Relaxed crystal structures

PtAuSe3 (P2/m), relaxed in r2SCAN+rVV10:
{"group": "P2/m", "cell": {"a": 6.388, "b": 3.693, "c": 10.939, "beta": 100.42}, "sites": [["Pt", "1a", 0, 0, 0], ["Pt", "1e", 0.5, 0.5, 0], ["Au", "1f", 0, 0.5, 0.5], ["Au", "1g", 0.5, 0, 0.5], ["Se", "2m", 0.3704, 0, 0.1232], ["Se", "2n", 0.8726, 0.5, 0.1224], ["Se", "2m", 0.7877, 0, 0.3849]]}

TlIrSe3 (Cmcm), relaxed in r2SCAN+rVV10:
{"group": "Cmcm", "cell": {"a": 3.791, "b": 15.816, "c": 8.078}, "sites": [["Ir", "4a", 0, 0, 0], ["Tl", "4c", 0, 0.7347, 0.25], ["Se", "4c", 0, 0.0909, 0.25], ["Se", "8f", 0, 0.4109, 0.0968]]}

PtAuSe3 (C2/m), relaxed in r2SCAN+rVV10:
{"group": "C2/m", "cell": {"a": 14.765, "b": 3.688, "c": 9.985, "beta": 117.65}, "sites": [["Au", "2a", 0, 0, 0], ["Au", "2d", 0, 0.5, 0.5], ["Pt", "4i", 0.7627, 0, 0.1668], ["Se", "4i", 0.8745, 0, 0.4474], ["Se", "4i", 0.1672, 0, 0.219], ["Se", "4i", 0.3553, 0, 0.1104]]}

AgAuSe3 (C2/c), relaxed in r2SCAN+rVV10:
{"group": "C2/c", "cell": {"a": 6.096, "b": 16.044, "c": 5.432, "beta": 100.99}, "sites": [["Ag", "4e", 0, 0.9869, 0.25], ["Au", "4e", 0.5, 0.0882, 0.25], ["Se", "4e", 0, 0.2102, 0.25], ["Se", "8f", 0.2405, 0.1171, 0.5243]]}

AgAuSe3 (C2/c), no spin, relaxed in r2SCAN+rVV10:
{"group": "C2/c", "cell": {"a": 6.82, "b": 9.421, "c": 7.574, "beta": 96.87}, "sites": [["Ag", "4e", 0, 0.8485, 0.25], ["Au", "4e", 0.5, 0.0602, 0.25], ["Se", "4e", 0, 0.2252, 0.25], ["Se", "8f", 0.22, 0.0622, 0.4202]]}

AgAuSe3 (P21/m), relaxed in r2SCAN+rVV10:
{"group": "P2_1/m", "cell": {"a": 6.333, "b": 7.713, "c": 5.071, "beta": 95.85}, "sites": [["Au", "2a", 0, 0, 0], ["Ag", "2e", 0.5945, 0.25, 0.5078], ["Se", "2e", 0.9684, 0.25, 0.3182], ["Se", "4f", 0.3886, 0.0193, 0.1718]]}

HgPtSe3 (R-3), relaxed in r2SCAN+rVV10:
{"group": "R-3", "cell": {"a": 6.631, "c": 18.109}, "sites": [["Hg", "6c", 0, 0, 0.4143], ["Pt", "6c", 0, 0, 0.1646], ["Se", "18f", 0.3274, 0.0537, 0.2473]]}

HgPtSe3 (C2/m), relaxed in r2SCAN+rVV10:
{"group": "C2/m", "cell": {"a": 6.627, "b": 11.516, "c": 6.529, "beta": 110.93}, "sites": [["Hg", "4i", 0.0999, 0, 0.253], ["Pt", "4g", 0, 0.3324, 0], ["Se", "4i", 0.6998, 0, 0.2367], ["Se", "8j", 0.2796, 0.1971, 0.2397]]}

HgPtSe3 (P-31c), relaxed in r2SCAN+rVV10:
{"group": "P-31c", "cell": {"a": 6.626, "c": 12.148}, "sites": [["Hg", "4f", "1/3", "2/3", 0.3775], ["Pt", "2a", 0, 0, 0.25], ["Pt", "2d", "2/3", "1/3", 0.25], ["Se", "12i", 0.7226, 0.6652, 0.3705]]}
